Relaxed structures from a DFT study of Bi on Cu's site at the intrinsic stacking fault on (111) in Cu (Fm-3m)

They can include metastable forms and reference structures, such as a clean host or a free molecule. Learned potentials proposed many of the starting structures, and made any amorphous part.

A guest at one site (BiCu131), relaxed in r2SCAN:
132
Lattice="7.5852 -4.3793 0 0 8.7586 0 0 0 22.7193" pbc="T T T"
Cu 5.054 -2.917 2.044
Cu 7.583 -2.918 2.033
Cu 3.791 -0.729 2.038
Cu 6.318 -0.728 2.044
Cu 2.531 1.461 2.033
Cu 5.06 1.462 2.044
Cu 1.264 3.647 2.038
Cu 3.796 3.651 2.044
Cu 6.323 3.65 2.038
Cu 0 5.835 2.044
Cu 2.528 5.835 2.044
Cu 1.264 8.026 2.033
Cu 6.319 -3.645 4.087
Cu 5.046 -1.453 4.096
Cu 7.581 -1.46 4.087
Cu 1.264 0.73 4.073
Cu 3.794 0.734 4.087
Cu 6.321 0.73 4.106
Cu 2.533 2.919 4.087
Cu 5.068 2.926 4.096
Cu 1.264 5.097 4.096
Cu 3.793 5.109 4.106
Cu 0.003 7.295 4.087
Cu 2.526 7.295 4.087
Cu 6.295 -2.174 6.128
Cu 2.531 -0.001 6.124
Cu 1.264 2.192 6.124
Cu 3.819 2.205 6.128
Cu 7.583 4.378 6.124
Cu 1.264 6.539 6.128
Cu 5.048 0.01 6.161
Cu 7.58 -0.013 6.161
Cu 6.334 2.192 6.161
Cu 2.533 4.367 6.161
Cu 5.065 4.39 6.161
Cu 3.779 6.571 6.161
Cu 7.524 -2.884 8.117
Cu 2.59 1.495 8.117
Cu 1.264 7.958 8.117
Cu 5.036 -2.906 8.221
Cu 3.788 -0.727 8.225
Cu 6.299 -0.719 8.221
Cu 5.077 1.474 8.221
Cu 1.264 3.644 8.225
Cu 3.815 3.66 8.221
Cu 6.326 3.652 8.225
Cu 0.002 5.814 8.221
Cu 2.527 5.814 8.221
Cu 5.047 -1.454 10.32
Cu 7.518 -1.367 10.319
Bi 1.264 0.73 10.318
Cu 3.907 0.742 10.319
Cu 6.321 0.73 10.319
Cu 7.538 2.815 10.319
Cu 5.066 2.925 10.32
Cu 2.596 3.012 10.319
Cu 1.264 5.098 10.32
Cu 3.793 5.109 10.319
Cu 6.207 5.121 10.319
Cu 2.575 7.194 10.319
Cu 3.79 -0.729 12.423
Cu 6.302 -0.718 12.424
Cu 7.584 1.437 12.424
Cu 5.077 1.47 12.424
Cu 1.264 3.647 12.423
Cu 3.811 3.661 12.424
Cu 6.323 3.651 12.423
Cu 2.529 5.817 12.424
Cu 5.037 5.849 12.424
Cu 7.525 -2.885 12.52
Cu 2.589 1.495 12.52
Cu 1.264 7.959 12.52
Cu 2.545 -1.467 14.509
Cu 5.064 -1.464 14.493
Cu 1.264 0.73 14.513
Cu 3.807 0.719 14.509
Cu 6.321 0.73 14.496
Cu 0.002 2.937 14.509
Cu 2.527 2.937 14.509
Cu 5.049 2.915 14.493
Cu 7.569 2.912 14.509
Cu 1.264 5.118 14.493
Cu 3.793 5.109 14.496
Cu 6.306 5.099 14.509
Cu 3.798 -2.191 16.553
Cu 6.324 -2.191 16.552
Cu 2.531 -0.001 16.558
Cu 5.06 -0.004 16.553
Cu 1.264 2.192 16.558
Cu 3.79 2.188 16.552
Cu 6.316 2.188 16.553
Cu 0.001 4.384 16.553
Cu 2.527 4.384 16.553
Cu 5.053 4.376 16.553
Cu 7.583 4.378 16.558
Cu 1.264 6.572 16.552
Cu 5.058 -2.92 18.603
Cu 1.264 -0.73 18.607
Cu 3.794 -0.731 18.605
Cu 6.322 -0.731 18.603
Cu 0 1.46 18.607
Cu 2.528 1.46 18.607
Cu 5.055 1.459 18.603
Cu 3.791 3.649 18.603
Cu 6.32 3.649 18.605
Cu 1.264 3.651 18.605
Cu 0 5.841 18.603
Cu 2.528 5.841 18.603
Cu 6.32 -3.649 20.656
Cu 2.529 -1.461 20.656
Cu 5.056 -1.459 20.656
Cu 1.264 0.73 20.656
Cu 3.793 0.73 20.656
Cu 6.321 0.73 20.655
Cu -0.001 2.92 20.656
Cu 2.529 2.92 20.656
Cu 5.057 2.92 20.656
Cu 1.264 5.108 20.656
Cu 3.793 5.109 20.655
Cu 0 7.298 20.656
Cu 3.792 -2.19 22.708
Cu 6.319 -2.188 22.708
Cu 0 0 22.705
Cu 2.529 0 22.705
Cu 5.056 0.001 22.708
Cu 1.264 2.19 22.705
Cu 3.795 2.191 22.708
Cu 6.322 2.19 22.708
Cu 0 4.378 22.708
Cu 2.529 4.378 22.708
Cu 5.057 4.38 22.708
Cu 1.264 6.566 22.708

A guest at one site (BiCu131), relaxed in r2SCAN:
132
Lattice="7.5852 -4.3793 0 0 8.7586 0 0 0 22.7193" pbc="T T T"
Cu 5.057 -2.92 2.04
Cu 7.583 -2.915 2.022
Cu 3.79 -0.734 2.022
Cu 6.309 -0.723 2.032
Cu 2.528 1.46 2.007
Cu 5.059 1.464 2.022
Cu 1.259 3.649 2.022
Cu 3.797 3.649 2.022
Cu 6.333 3.656 2.032
Cu 0 5.839 2.04
Cu 2.528 5.825 2.032
Cu 1.267 8.025 2.022
Cu 6.329 -3.639 4.097
Cu 5.043 -1.458 4.097
Cu 7.558 -1.444 4.063
Cu 1.262 0.729 4.057
Cu 3.795 0.729 4.057
Cu 6.313 0.741 4.097
Cu 2.528 2.922 4.057
Cu 5.084 2.935 4.063
Cu 1.259 5.097 4.097
Cu 3.798 5.097 4.097
Cu 0.013 7.3 4.097
Cu 2.528 7.268 4.063
Cu 2.528 -0.071 6.05
Cu 1.203 2.225 6.05
Cu 3.854 2.225 6.05
Cu 6.301 -2.177 6.159
Cu 0.003 0.002 6.158
Cu 5.054 0.002 6.158
Cu 7.564 0.011 6.159
Cu 6.341 2.203 6.159
Cu 2.528 4.376 6.158
Cu 5.078 4.39 6.159
Cu 1.265 6.545 6.159
Cu 3.791 6.545 6.159
Cu 5.057 -2.92 8.252
Cu 7.471 -2.917 8.252
Cu 3.847 -0.83 8.252
Cu 6.318 -0.728 8.253
Bi 2.528 1.46 8.251
Cu 5.171 1.463 8.252
Cu 1.205 3.747 8.252
Cu 3.852 3.747 8.252
Cu 6.324 3.651 8.253
Cu 0 5.839 8.252
Cu 2.528 5.836 8.253
Cu 1.209 7.928 8.252
Cu 5.073 -1.472 10.35
Cu 6.34 0.722 10.35
Cu 7.569 2.908 10.35
Cu 1.262 5.129 10.35
Cu 3.795 5.129 10.35
Cu 6.302 5.101 10.35
Cu 2.528 -1.461 10.353
Cu 1.202 0.694 10.447
Cu 3.855 0.694 10.447
Cu -0.001 2.92 10.353
Cu 5.057 2.92 10.353
Cu 2.528 2.991 10.447
Cu 5.057 -2.92 12.429
Cu 7.571 -2.909 12.443
Cu 3.791 -0.747 12.443
Cu 6.312 -0.725 12.427
Cu 2.528 1.46 12.445
Cu 5.071 1.47 12.443
Cu 1.248 3.657 12.443
Cu 3.808 3.657 12.443
Cu 6.329 3.654 12.427
Cu 0 5.839 12.429
Cu 2.528 5.829 12.427
Cu 1.266 8.011 12.443
Cu 5.059 -1.461 14.491
Cu 7.583 -1.458 14.492
Cu 1.262 0.728 14.492
Cu 3.795 0.728 14.492
Cu 6.323 0.729 14.491
Cu 2.528 2.922 14.492
Cu 5.059 2.921 14.492
Cu 7.583 2.918 14.491
Cu 1.264 5.112 14.491
Cu 3.793 5.112 14.491
Cu 6.319 5.108 14.491
Cu 2.528 7.296 14.492
Cu 3.793 -2.189 16.541
Cu 6.321 -2.19 16.541
Cu 2.528 -0.001 16.542
Cu 5.058 -0.001 16.541
Cu 1.264 2.19 16.542
Cu 3.793 2.19 16.542
Cu 6.321 2.189 16.541
Cu 0 4.379 16.541
Cu 2.528 4.381 16.541
Cu 5.056 4.379 16.541
Cu 7.584 4.379 16.541
Cu 1.264 6.569 16.541
Cu 5.057 -2.92 18.593
Cu 1.264 -0.73 18.592
Cu 3.793 -0.73 18.592
Cu 6.321 -0.73 18.593
Cu 0 1.46 18.592
Cu 2.528 1.46 18.59
Cu 5.057 1.46 18.592
Cu 1.264 3.65 18.592
Cu 3.793 3.65 18.592
Cu 6.321 3.65 18.593
Cu 0 5.839 18.593
Cu 2.528 5.839 18.593
Cu 6.321 -3.648 20.644
Cu 5.056 -1.46 20.644
Cu 7.583 -1.459 20.643
Cu 1.264 0.73 20.64
Cu 3.793 0.73 20.64
Cu 6.321 0.731 20.644
Cu 2.528 2.92 20.64
Cu 5.059 2.921 20.643
Cu 1.264 5.108 20.644
Cu 3.793 5.108 20.644
Cu 0.001 7.299 20.644
Cu 2.528 7.297 20.643
Cu 6.318 -2.187 22.699
Cu 0.003 0.002 22.693
Cu 2.528 -0.003 22.687
Cu 5.054 0.002 22.693
Cu 7.581 0.001 22.699
Cu 1.262 2.191 22.687
Cu 3.795 2.191 22.687
Cu 6.324 2.192 22.699
Cu 2.528 4.376 22.693
Cu 5.061 4.381 22.699
Cu 1.265 6.565 22.699
Cu 3.792 6.565 22.699

A guest at one site (BiCu131), relaxed in r2SCAN:
132
Lattice="7.5852 -4.3793 0 0 8.7586 0 0 0 22.7193" pbc="T T T"
Cu 5.03 -2.904 1.997
Cu 1.266 -0.731 1.992
Cu 3.785 -0.719 2.031
Cu 6.316 -0.742 2.031
Cu 0 1.462 1.992
Cu 2.555 1.475 1.997
Cu 5.07 1.461 2.031
Cu 1.27 3.637 2.031
Cu 6.319 3.648 1.992
Cu 3.8 3.66 2.031
Cu 0 5.808 1.997
Cu 2.515 5.84 2.031
Cu 6.26 -3.614 3.985
Cu 1.326 0.765 3.985
Cu 0 7.228 3.985
Cu 2.526 -1.458 4.093
Cu 5.036 -1.449 4.093
Cu 3.812 0.742 4.093
Cu 6.322 0.707 4.093
Cu 0 2.916 4.093
Cu 2.549 2.93 4.093
Cu 5.059 2.921 4.093
Cu 1.263 5.086 4.093
Cu 3.773 5.121 4.093
Cu 3.792 -2.189 6.188
Cu 6.263 -2.091 6.188
Bi 0 0 6.185
Cu 2.643 0.001 6.188
Cu 5.057 0 6.188
Cu 6.265 2.09 6.188
Cu 3.794 2.19 6.188
Cu 1.322 2.288 6.188
Cu 0 4.378 6.188
Cu 2.528 4.379 6.188
Cu 4.943 4.38 6.188
Cu 1.321 6.47 6.188
Cu 5.058 -2.92 8.282
Cu 3.812 -0.741 8.282
Cu 6.321 -0.708 8.282
Cu 5.038 1.449 8.282
Cu 2.527 1.459 8.282
Cu 3.774 3.638 8.282
Cu 1.264 3.671 8.282
Cu 0 5.84 8.282
Cu 2.548 5.828 8.282
Cu 1.326 -0.765 8.385
Cu 0 1.531 8.385
Cu 6.26 3.614 8.385
Cu 5.068 -1.46 10.348
Cu 3.787 0.721 10.348
Cu 6.316 0.739 10.348
Cu 2.517 2.919 10.348
Cu 1.27 5.119 10.348
Cu 3.798 5.1 10.348
Cu 6.319 -3.648 10.38
Cu 2.553 -1.474 10.379
Cu 1.266 0.731 10.38
Cu 0 2.948 10.379
Cu 5.032 2.905 10.379
Cu 0 7.296 10.38
Cu 5.053 -2.917 12.422
Cu 1.268 -0.732 12.432
Cu 3.796 -0.729 12.425
Cu 6.318 -0.727 12.425
Cu 0 1.464 12.432
Cu 2.532 1.462 12.422
Cu 5.056 1.456 12.425
Cu 6.318 3.647 12.432
Cu 1.267 3.652 12.425
Cu 3.789 3.651 12.425
Cu 0 5.835 12.422
Cu 2.529 5.835 12.425
Cu 6.32 -3.649 14.481
Cu 2.531 -1.461 14.48
Cu 5.057 -1.46 14.479
Cu 1.266 0.731 14.481
Cu 3.792 0.73 14.479
Cu 6.321 0.73 14.479
Cu 0 2.922 14.48
Cu 2.528 2.919 14.479
Cu 5.055 2.918 14.48
Cu 1.264 5.11 14.479
Cu 3.793 5.109 14.479
Cu 0 7.297 14.481
Cu 3.793 -2.19 16.53
Cu 6.321 -2.189 16.529
Cu 0 0 16.528
Cu 2.529 0 16.529
Cu 5.057 0 16.529
Cu 1.264 2.19 16.529
Cu 3.792 2.189 16.53
Cu 6.321 2.189 16.529
Cu 0 4.38 16.53
Cu 2.528 4.379 16.529
Cu 5.056 4.379 16.529
Cu 1.265 6.569 16.529
Cu 5.055 -2.919 18.579
Cu 1.264 -0.73 18.576
Cu 3.792 -0.729 18.581
Cu 6.32 -0.731 18.581
Cu 0 1.46 18.576
Cu 2.53 1.461 18.579
Cu 5.058 1.46 18.581
Cu 1.265 3.649 18.581
Cu 6.321 3.649 18.576
Cu 3.793 3.65 18.581
Cu 0 5.837 18.579
Cu 2.528 5.839 18.581
Cu 6.319 -3.648 20.623
Cu 2.526 -1.458 20.628
Cu 5.053 -1.458 20.634
Cu 1.266 0.731 20.623
Cu 3.796 0.732 20.634
Cu 6.322 0.726 20.634
Cu 0 2.916 20.628
Cu 2.532 2.921 20.634
Cu 5.06 2.921 20.628
Cu 1.264 5.105 20.634
Cu 3.79 5.112 20.634
Cu 0 7.296 20.623
Cu 3.78 -2.183 22.685
Cu 6.316 -2.19 22.676
Cu 0 0 22.661
Cu 2.53 0.004 22.676
Cu 5.057 0 22.694
Cu 1.269 2.189 22.676
Cu 3.805 2.197 22.685
Cu 6.324 2.186 22.676
Cu 0 4.365 22.685
Cu 2.528 4.379 22.694
Cu 5.055 4.384 22.676
Cu 1.261 6.565 22.676

A guest at one site (BiCu131), relaxed in r2SCAN:
132
Lattice="7.5852 -4.3793 0 0 8.7586 0 0 0 22.7193" pbc="T T T"
Cu 5.057 -2.92 2.059
Cu 7.471 -2.919 2.059
Cu 3.85 -0.829 2.059
Cu 6.321 -0.73 2.059
Bi 2.528 1.46 2.059
Cu 5.171 1.46 2.059
Cu 6.321 3.649 2.059
Cu 1.207 3.748 2.059
Cu 3.85 3.748 2.059
Cu 0 5.839 2.059
Cu 2.528 5.839 2.059
Cu 1.207 7.93 2.059
Cu 2.528 -1.457 4.154
Cu 5.077 -1.47 4.154
Cu 6.34 0.718 4.154
Cu 0.003 2.918 4.154
Cu 5.054 2.918 4.154
Cu 7.565 2.909 4.154
Cu 1.265 5.132 4.154
Cu 3.792 5.132 4.154
Cu 6.302 5.097 4.154
Cu 1.203 0.695 4.261
Cu 3.854 0.695 4.261
Cu 2.528 2.99 4.261
Cu 3.798 -2.178 6.215
Cu 6.329 -2.2 6.215
Cu 5.083 -0.015 6.249
Cu 6.313 2.179 6.215
Cu 0.013 4.378 6.215
Cu 2.528 4.41 6.249
Cu 5.044 4.378 6.215
Cu 7.558 4.364 6.249
Cu 1.259 6.581 6.215
Cu 2.528 -0.003 6.254
Cu 1.262 2.191 6.254
Cu 3.795 2.191 6.254
Cu 5.057 -2.92 8.271
Cu 7.583 -2.924 8.288
Cu 3.797 -0.73 8.288
Cu 6.333 -0.737 8.279
Cu 2.528 1.46 8.303
Cu 5.059 1.456 8.288
Cu 6.309 3.643 8.279
Cu 1.267 3.653 8.288
Cu 3.79 3.653 8.288
Cu 0 5.839 8.271
Cu 2.528 5.852 8.279
Cu 1.26 8.029 8.288
Cu 2.528 -1.458 10.34
Cu 5.06 -1.461 10.334
Cu 1.262 0.729 10.344
Cu 3.795 0.729 10.344
Cu 6.324 0.728 10.334
Cu 0.002 2.918 10.34
Cu 2.528 2.922 10.344
Cu 5.055 2.918 10.34
Cu 7.582 2.918 10.334
Cu 1.265 5.113 10.334
Cu 3.792 5.113 10.334
Cu 6.318 5.107 10.334
Cu 5.057 -2.92 12.398
Cu 7.583 -2.919 12.399
Cu 3.793 -0.732 12.399
Cu 6.32 -0.729 12.399
Cu 2.528 1.46 12.4
Cu 5.059 1.46 12.399
Cu 6.322 3.65 12.399
Cu 1.263 3.651 12.399
Cu 3.794 3.651 12.399
Cu 0 5.839 12.398
Cu 2.528 5.838 12.399
Cu 1.264 8.027 12.399
Cu 1.264 0.73 14.45
Cu 3.793 0.73 14.45
Cu 2.528 2.92 14.45
Cu 6.321 -3.649 14.454
Cu 5.056 -1.46 14.454
Cu 7.583 -1.459 14.453
Cu 6.321 0.731 14.454
Cu 5.059 2.921 14.453
Cu 1.264 5.109 14.454
Cu 3.793 5.109 14.454
Cu 0.001 7.298 14.454
Cu 2.528 7.297 14.453
Cu 6.318 -2.187 16.506
Cu 0.003 0.002 16.501
Cu 2.528 -0.003 16.495
Cu 5.054 0.002 16.501
Cu 7.582 0.001 16.506
Cu 1.262 2.191 16.495
Cu 3.795 2.191 16.495
Cu 6.324 2.192 16.506
Cu 2.528 4.376 16.501
Cu 5.06 4.381 16.506
Cu 1.265 6.565 16.506
Cu 3.792 6.565 16.506
Cu 7.583 -2.915 18.548
Cu 3.79 -0.734 18.548
Cu 2.528 1.46 18.533
Cu 5.059 1.464 18.548
Cu 1.26 3.649 18.548
Cu 3.797 3.649 18.548
Cu 1.267 8.025 18.548
Cu 5.057 -2.92 18.566
Cu 6.309 -0.723 18.558
Cu 6.333 3.656 18.558
Cu 0 5.839 18.566
Cu 2.528 5.825 18.558
Cu 6.329 -3.639 20.622
Cu 5.044 -1.458 20.622
Cu 7.558 -1.444 20.589
Cu 1.262 0.729 20.583
Cu 3.795 0.729 20.583
Cu 6.313 0.74 20.622
Cu 2.528 2.922 20.583
Cu 5.084 2.935 20.589
Cu 1.259 5.097 20.622
Cu 3.798 5.097 20.622
Cu 0.013 7.3 20.622
Cu 2.528 7.268 20.589
Cu 2.528 -0.07 22.576
Cu 1.203 2.225 22.576
Cu 3.854 2.225 22.576
Cu 6.302 -2.178 22.684
Cu 0.003 0.001 22.683
Cu 5.054 0.001 22.683
Cu 7.565 0.011 22.684
Cu 6.34 2.202 22.684
Cu 2.528 4.376 22.683
Cu 5.077 4.39 22.684
Cu 1.265 6.546 22.684
Cu 3.792 6.546 22.684

A guest at one site (BiCu131), relaxed in r2SCAN:
132
Lattice="7.5852 -4.3793 0 0 8.7586 0 0 0 22.7193" pbc="T T T"
Cu 5.059 -2.921 2.091
Cu 3.812 -0.742 2.09
Cu 6.322 -0.707 2.09
Cu 5.037 1.449 2.09
Cu 2.526 1.458 2.091
Cu 3.773 3.637 2.09
Cu 1.263 3.672 2.09
Cu 0 5.842 2.091
Cu 2.548 5.828 2.09
Cu 1.325 -0.765 2.197
Cu 0 1.53 2.197
Cu 6.26 3.614 2.197
Cu 6.319 -3.648 4.19
Cu 2.555 -1.475 4.185
Cu 5.07 -1.461 4.152
Cu 1.266 0.731 4.19
Cu 3.785 0.719 4.152
Cu 6.316 0.742 4.152
Cu 2.515 2.918 4.152
Cu 5.03 2.904 4.185
Cu 0 2.951 4.185
Cu 1.269 5.121 4.152
Cu 3.8 5.099 4.152
Cu 0 7.296 4.19
Cu 3.804 -2.196 6.216
Cu 6.324 -2.186 6.225
Cu 0 0 6.24
Cu 2.53 -0.004 6.225
Cu 5.057 0 6.207
Cu 1.261 2.193 6.225
Cu 3.781 2.183 6.216
Cu 6.316 2.19 6.225
Cu 0 4.393 6.216
Cu 2.528 4.379 6.207
Cu 5.055 4.375 6.225
Cu 1.269 6.569 6.225
Cu 5.059 -2.921 8.272
Cu 1.266 -0.731 8.277
Cu 3.795 -0.732 8.266
Cu 6.322 -0.726 8.266
Cu 0 1.462 8.277
Cu 2.526 1.458 8.272
Cu 5.053 1.458 8.266
Cu 3.79 3.647 8.266
Cu 6.319 3.648 8.277
Cu 1.264 3.653 8.266
Cu 0 5.842 8.272
Cu 2.532 5.838 8.266
Cu 6.32 -3.649 10.327
Cu 2.531 -1.461 10.324
Cu 5.057 -1.459 10.324
Cu 1.265 0.73 10.327
Cu 3.793 0.729 10.324
Cu 6.32 0.73 10.324
Cu 0 2.922 10.324
Cu 2.528 2.92 10.324
Cu 5.055 2.918 10.324
Cu 1.265 5.109 10.324
Cu 3.793 5.108 10.324
Cu 0 7.298 10.327
Cu 5.055 -2.918 12.385
Cu 1.265 -0.73 12.383
Cu 3.793 -0.729 12.386
Cu 6.32 -0.73 12.386
Cu 0 1.461 12.383
Cu 2.531 1.461 12.385
Cu 5.057 1.459 12.386
Cu 1.265 3.649 12.386
Cu 6.32 3.649 12.383
Cu 3.793 3.65 12.386
Cu 0 5.837 12.385
Cu 2.528 5.839 12.386
Cu 6.319 -3.648 14.433
Cu 2.526 -1.458 14.438
Cu 5.053 -1.458 14.443
Cu 1.266 0.731 14.433
Cu 3.795 0.732 14.443
Cu 6.322 0.726 14.443
Cu 0 2.917 14.438
Cu 2.532 2.921 14.443
Cu 5.059 2.921 14.438
Cu 1.264 5.106 14.443
Cu 3.79 5.111 14.443
Cu 0 7.296 14.433
Cu 3.781 -2.183 16.494
Cu 6.316 -2.19 16.485
Cu 0 0 16.47
Cu 2.53 0.004 16.485
Cu 5.057 0 16.502
Cu 1.269 2.189 16.485
Cu 3.804 2.196 16.494
Cu 6.324 2.186 16.485
Cu 0 4.366 16.494
Cu 2.528 4.379 16.502
Cu 5.055 4.384 16.485
Cu 1.261 6.565 16.485
Cu 5.03 -2.904 18.525
Cu 1.266 -0.731 18.52
Cu 0 1.462 18.52
Cu 2.555 1.475 18.525
Cu 6.319 3.648 18.52
Cu 0 5.808 18.525
Cu 3.785 -0.719 18.558
Cu 6.316 -0.742 18.558
Cu 5.07 1.461 18.558
Cu 1.269 3.637 18.558
Cu 3.8 3.66 18.558
Cu 2.515 5.84 18.558
Cu 6.26 -3.614 20.513
Cu 1.325 0.765 20.513
Cu 0 7.228 20.513
Cu 2.526 -1.458 20.619
Cu 5.037 -1.449 20.62
Cu 3.812 0.742 20.62
Cu 6.322 0.707 20.62
Cu 0 2.917 20.619
Cu 2.548 2.93 20.62
Cu 5.059 2.921 20.619
Cu 1.263 5.086 20.62
Cu 3.773 5.121 20.62
Cu 3.793 -2.19 22.714
Cu 6.264 -2.091 22.714
Bi 0 0 22.714
Cu 2.643 0 22.714
Cu 5.057 0 22.714
Cu 6.264 2.091 22.714
Cu 3.793 2.19 22.714
Cu 1.321 2.289 22.714
Cu 0 4.379 22.714
Cu 2.528 4.379 22.714
Cu 4.942 4.379 22.714
Cu 1.321 6.47 22.714
